Relaxed structures: P42/mnm MgF2(100) on I4/mmm SnF4(001)

6 cells of MgF2(100) on 5 of SnF4(001), with [010] along [120]; the film is strained by +0.1% and −0.9% in the plane and +0.6% along its normal. The learned potential PET-MAD placed the film on the substrate, for up to three pairs of terminations. DFT then relaxed up to 6 Å on each side of the interface, with the rest of the substrate held and the rest of the film rigid, and the same atoms of each slab alone.

The interface (196 F, 48 Mg and 25 Sn atoms), relaxed in r2SCAN+rVV10:
269
Lattice="4.0647 8.1294 0 -8.1294 4.0647 0 0 0 51.2" pbc="T T F"
F -4.076 4.065 6.598
F -0.011 4.065 6.598
F -4.076 8.13 6.598
F -0.011 8.13 6.598
F 4.053 8.13 6.598
F -0.002 2.03 8.46
F -6.101 4.061 8.461
Sn -4.068 4.061 8.475
F -2.037 4.061 8.461
Sn -0.004 4.061 8.475
F 2.028 4.061 8.461
F -4.066 6.095 8.46
F -0.002 6.095 8.46
Sn -4.068 8.126 8.475
F -2.037 8.126 8.461
Sn -0.004 8.126 8.475
F 2.028 8.126 8.461
Sn 4.061 8.126 8.475
F -4.066 10.159 8.46
F -0.002 10.159 8.46
F -0.004 0.003 10.366
F -4.069 4.067 10.366
F -0.004 4.067 10.366
F -4.069 8.132 10.366
F -0.004 8.132 10.366
F -2.034 2.034 10.498
F -6.099 6.099 10.498
F -2.034 6.099 10.498
F 2.03 6.099 10.498
F -2.034 10.163 10.498
F -4.065 2.032 12.39
Sn -2.032 2.032 12.39
F 0 2.032 12.39
F -6.097 4.065 12.39
F -2.032 4.065 12.39
F 2.032 4.065 12.39
Sn -6.097 6.097 12.39
F -4.065 6.097 12.39
Sn -2.032 6.097 12.39
F 0 6.097 12.39
Sn 2.032 6.097 12.39
F -2.032 8.129 12.39
F 2.032 8.129 12.39
F -4.065 10.162 12.39
Sn -2.032 10.162 12.39
F 0 0 14.293
F -2.032 2.032 14.29
F -4.065 4.065 14.293
F 0 4.065 14.293
F -6.097 6.097 14.29
F -2.032 6.097 14.29
F 2.032 6.097 14.29
F -4.065 8.129 14.293
F 0 8.129 14.293
F -2.032 10.162 14.29
Sn 0 0 16.193
F -4.065 2.032 16.193
F 0 2.032 16.193
F -6.097 4.065 16.193
Sn -4.065 4.065 16.193
F -2.032 4.065 16.193
Sn 0 4.065 16.193
F 2.032 4.065 16.193
F -4.065 6.097 16.193
F 0 6.097 16.193
Sn -4.065 8.129 16.193
F -2.032 8.129 16.193
Sn 0 8.129 16.193
F 2.032 8.129 16.193
F -4.065 10.162 16.193
F 0 0 18.093
F -2.032 2.032 18.096
F -4.065 4.065 18.093
F 0 4.065 18.093
F -6.097 6.097 18.096
F -2.032 6.097 18.096
F 2.032 6.097 18.096
F -4.065 8.129 18.093
F 0 8.129 18.093
F -2.032 10.162 18.096
F -4.065 2.032 19.996
Sn -2.032 2.032 19.996
F 0 2.032 19.996
F -6.097 4.065 19.996
F -2.032 4.065 19.996
F 2.032 4.065 19.996
Sn -6.097 6.097 19.996
F -4.065 6.097 19.996
Sn -2.032 6.097 19.996
F 0 6.097 19.996
Sn 2.032 6.097 19.996
F -2.032 8.129 19.996
F 2.032 8.129 19.996
F -4.065 10.162 19.996
Sn -2.032 10.162 19.996
F -2.031 2.01 21.874
F -6.127 6.14 21.874
F -2.03 6.104 21.88
F 2.035 6.06 21.876
F -0.195 8.169 21.897
F -2.09 10.138 21.877
F 0.048 4.051 21.956
F -4.117 4.233 22.269
F -4.022 11.903 22.818
F -4.043 6.357 23.697
F -1.984 3.834 23.755
Sn -0.003 4.053 23.839
Sn -0.177 8.277 23.786
F 1.744 8.266 23.829
F -4.249 2.264 23.919
F -0.087 6.104 23.934
F -6.113 8.026 23.936
F -4.144 9.666 23.926
F -2.16 8.03 23.955
F -0.105 2.004 24.071
Sn -3.981 4.271 24.166
F -6.008 4.524 24.219
Sn -8.005 4.074 24.669
Sn -4.228 7.984 24.819
F -2.813 5.152 25.579
F -0.309 8.75 25.691
F 0.169 3.949 25.781
F 2.719 7.795 25.947
F -3.054 10.835 25.881
F -5.093 6.612 25.961
F -4.666 3.836 26.189
F -7.435 5.232 26.321
F -5.158 9.185 26.319
F -2.027 2.543 26.395
F -2.879 8.034 26.359
F 0.031 6.421 26.569
Mg -0.317 2.668 27.257
Mg -2.931 3.977 27.262
Mg -5.672 5.315 27.286
Mg 1.777 6.641 27.259
Mg -0.881 7.92 27.315
Mg -3.537 9.593 27.433
F -1.205 4.17 28.204
F -3.926 5.439 28.186
F -6.648 6.811 28.169
F 0.876 8.18 28.207
F -1.76 9.513 28.16
F -4.641 10.892 28.285
F -6.296 4.056 28.648
F -0.828 1.43 28.719
F -3.566 2.798 28.72
F 1.22 5.451 28.734
F -1.58 6.834 28.745
F -4.208 8.217 28.733
Mg -0.57 5.345 29.616
Mg -3.313 6.676 29.631
Mg -6.001 8.034 29.609
Mg 1.46 9.416 29.596
Mg -1.234 10.752 29.628
Mg -3.982 12.135 29.645
F 0.367 3.841 30.529
F -2.346 5.2 30.535
F -5.07 6.54 30.51
F -0.304 9.267 30.531
F -3.013 10.61 30.502
F 2.402 7.942 30.56
F -2.006 2.499 31.035
F -4.723 3.858 31.034
F -7.414 5.202 31.043
F 0.028 6.563 31.035
F -2.69 7.909 31.045
F -5.391 9.263 31.041
Mg -0.245 2.629 31.95
Mg -2.955 3.984 31.95
Mg -5.665 5.338 31.95
Mg 1.787 6.693 31.95
Mg -0.922 8.048 31.95
Mg -3.632 9.403 31.95
F -1.199 4.108 32.86
F -3.909 5.463 32.86
F -6.618 6.818 32.86
F 0.833 8.173 32.86
F -1.876 9.528 32.86
F -4.586 10.883 32.86
F -0.86 1.398 33.347
F -3.57 2.753 33.347
F -6.28 4.108 33.347
F 1.172 5.463 33.347
F -1.538 6.818 33.347
F -4.247 8.173 33.347
Mg -0.584 5.339 34.257
Mg -3.293 6.693 34.257
Mg -6.003 8.048 34.257
Mg 1.449 9.403 34.257
Mg -1.261 10.758 34.257
Mg -3.971 12.113 34.257
F 0.37 3.859 35.167
F -2.34 5.214 35.167
F -5.049 6.569 35.167
F 2.403 7.924 35.167
F -0.307 9.279 35.167
F -3.017 10.634 35.167
F -2.001 2.504 35.653
F -4.711 3.859 35.653
F -7.42 5.214 35.653
F 0.031 6.569 35.653
F -2.678 7.924 35.653
F -5.388 9.279 35.653
Mg -0.245 2.629 36.563
Mg -2.955 3.984 36.563
Mg -5.665 5.338 36.563
Mg 1.787 6.693 36.563
Mg -0.922 8.048 36.563
Mg -3.632 9.403 36.563
F -1.199 4.108 37.474
F -3.909 5.463 37.474
F -6.618 6.818 37.474
F 0.833 8.173 37.474
F -1.876 9.528 37.474
F -4.586 10.883 37.474
F -0.86 1.398 37.96
F -3.57 2.753 37.96
F -6.28 4.108 37.96
F 1.172 5.463 37.96
F -1.538 6.818 37.96
F -4.247 8.173 37.96
Mg -0.584 5.339 38.87
Mg -3.293 6.693 38.87
Mg -6.003 8.048 38.87
Mg 1.449 9.403 38.87
Mg -1.261 10.758 38.87
Mg -3.971 12.113 38.87
F 0.361 3.84 39.767
F -2.349 5.195 39.767
F -5.059 6.55 39.767
F 2.393 7.905 39.767
F -0.317 9.26 39.767
F -3.027 10.615 39.767
F -2.013 2.479 40.306
F -4.723 3.833 40.306
F -7.433 5.188 40.306
F 0.019 6.543 40.306
F -2.691 7.898 40.306
F -5.401 9.253 40.306
Mg -0.243 2.632 41.192
Mg -2.952 3.987 41.192
Mg -5.662 5.342 41.192
Mg 1.79 6.697 41.192
Mg -0.92 8.052 41.192
Mg -3.63 9.407 41.192
F -1.17 4.162 42.062
F -3.88 5.517 42.062
F -6.59 6.872 42.062
F 0.862 8.227 42.062
F -1.848 9.582 42.062
F -4.557 10.937 42.062
F -0.806 1.505 42.699
F -3.516 2.86 42.699
F -6.226 4.215 42.699
F 1.226 5.569 42.699
F -1.484 6.924 42.699
F -4.193 8.279 42.699
Mg -0.607 5.289 43.541
Mg -3.317 6.644 43.541
Mg -6.027 7.999 43.541
Mg 1.425 9.354 43.541
Mg -1.284 10.709 43.541
Mg -3.994 12.064 43.541
F 0.477 4.069 44.52
F -2.233 5.424 44.52
F -4.943 6.779 44.52
F 2.509 8.134 44.52
F -0.201 9.489 44.52
F -2.911 10.844 44.52

The strained slab of P42/mnm MgF2(100) alone (96 F and 48 Mg atoms), relaxed in r2SCAN+rVV10:
144
Lattice="4.0647 8.1294 0 -8.1294 4.0647 0 0 0 32" pbc="T T F"
F -1.968 2.699 6.913
F -4.678 4.054 6.913
F -7.387 5.409 6.912
F 0.064 6.763 6.913
F -2.646 8.118 6.913
F -5.354 9.475 6.911
Mg -0.332 2.583 7.867
Mg -3.042 3.938 7.867
Mg -5.752 5.293 7.867
Mg 1.7 6.648 7.867
Mg -1.01 8.003 7.867
Mg -3.719 9.358 7.867
F -1.207 4.221 8.709
F -3.917 5.576 8.708
F -6.626 6.931 8.709
F 0.826 8.286 8.708
F -1.884 9.641 8.708
F -4.594 10.995 8.709
F -0.894 1.46 9.349
F -3.603 2.815 9.349
F -6.314 4.17 9.349
F 1.139 5.524 9.349
F -1.571 6.88 9.349
F -4.281 8.235 9.349
Mg -0.643 5.348 10.211
Mg -3.353 6.703 10.211
Mg -6.063 8.058 10.212
Mg 1.389 9.413 10.211
Mg -1.321 10.768 10.211
Mg -4.031 12.123 10.212
F 0.295 3.838 11.101
F -2.415 5.193 11.101
F -5.125 6.548 11.101
F 2.327 7.903 11.101
F -0.382 9.258 11.101
F -3.092 10.612 11.101
F -2.075 2.485 11.649
F -4.785 3.84 11.649
F -7.495 5.195 11.649
F -0.043 6.55 11.649
F -2.753 7.905 11.649
F -5.462 9.26 11.649
Mg -0.308 2.632 12.541
Mg -3.018 3.987 12.541
Mg -5.728 5.342 12.541
Mg 1.724 6.697 12.541
Mg -0.986 8.052 12.541
Mg -3.695 9.406 12.541
F -1.262 4.111 13.452
F -3.972 5.466 13.452
F -6.682 6.821 13.452
F 0.77 8.176 13.452
F -1.94 9.531 13.452
F -4.649 10.886 13.452
F -0.923 1.402 13.938
F -3.633 2.756 13.938
F -6.343 4.111 13.938
F 1.109 5.466 13.938
F -1.601 6.821 13.938
F -4.311 8.176 13.938
Mg -0.647 5.342 14.848
Mg -3.357 6.697 14.848
Mg -6.067 8.052 14.848
Mg 1.385 9.406 14.848
Mg -1.324 10.761 14.848
Mg -4.034 12.116 14.848
F 0.307 3.862 15.758
F -2.403 5.217 15.758
F -5.113 6.572 15.758
F 2.339 7.927 15.758
F -0.37 9.282 15.758
F -3.08 10.637 15.758
F -2.064 2.507 16.245
F -4.774 3.862 16.245
F -7.484 5.217 16.245
F -0.032 6.572 16.245
F -2.742 7.927 16.245
F -5.451 9.282 16.245
Mg -0.308 2.632 17.155
Mg -3.018 3.987 17.155
Mg -5.728 5.342 17.155
Mg 1.724 6.697 17.155
Mg -0.986 8.052 17.155
Mg -3.695 9.406 17.155
F -1.262 4.111 18.065
F -3.972 5.466 18.065
F -6.682 6.821 18.065
F 0.77 8.176 18.065
F -1.94 9.531 18.065
F -4.649 10.886 18.065
F -0.923 1.402 18.551
F -3.633 2.756 18.551
F -6.343 4.111 18.551
F 1.109 5.466 18.551
F -1.601 6.821 18.551
F -4.311 8.176 18.551
Mg -0.647 5.342 19.461
Mg -3.357 6.697 19.461
Mg -6.067 8.052 19.461
Mg 1.385 9.406 19.461
Mg -1.324 10.761 19.461
Mg -4.034 12.116 19.461
F 0.297 3.844 20.359
F -2.412 5.199 20.359
F -5.122 6.553 20.359
F 2.33 7.908 20.359
F -0.38 9.263 20.359
F -3.09 10.618 20.359
F -2.077 2.482 20.897
F -4.786 3.837 20.897
F -7.496 5.192 20.897
F -0.044 6.547 20.897
F -2.754 7.902 20.897
F -5.464 9.256 20.897
Mg -0.306 2.635 21.783
Mg -3.016 3.99 21.783
Mg -5.726 5.345 21.783
Mg 1.726 6.7 21.783
Mg -0.983 8.055 21.783
Mg -3.693 9.41 21.783
F -1.234 4.166 22.654
F -3.943 5.521 22.654
F -6.653 6.876 22.654
F 0.799 8.23 22.654
F -1.911 9.585 22.654
F -4.621 10.94 22.654
F -0.869 1.508 23.291
F -3.579 2.863 23.291
F -6.289 4.218 23.291
F 1.163 5.573 23.291
F -1.547 6.928 23.291
F -4.257 8.283 23.291
Mg -0.67 5.293 24.133
Mg -3.38 6.648 24.133
Mg -6.09 8.002 24.133
Mg 1.362 9.357 24.133
Mg -1.348 10.712 24.133
Mg -4.058 12.067 24.133
F 0.413 4.072 25.111
F -2.296 5.427 25.111
F -5.006 6.782 25.111
F 2.446 8.137 25.111
F -0.264 9.492 25.111
F -2.974 10.847 25.111
